Relaxed crystal structures

PbMn4O5 (R-3m), relaxed in r2SCAN+U:
{"group": "R-3m", "cell": {"a": 3.233, "c": 40.129}, "sites": [["Pb", "3a", 0, 0, 0], ["Mn", "6c", 0, 0, 0.1976], ["Mn", "6c", 0, 0, 0.4073], ["O", "6c", 0, 0, 0.1049], ["O", "6c", 0, 0, 0.2892], ["O", "3b", 0, 0, 0.5]]}
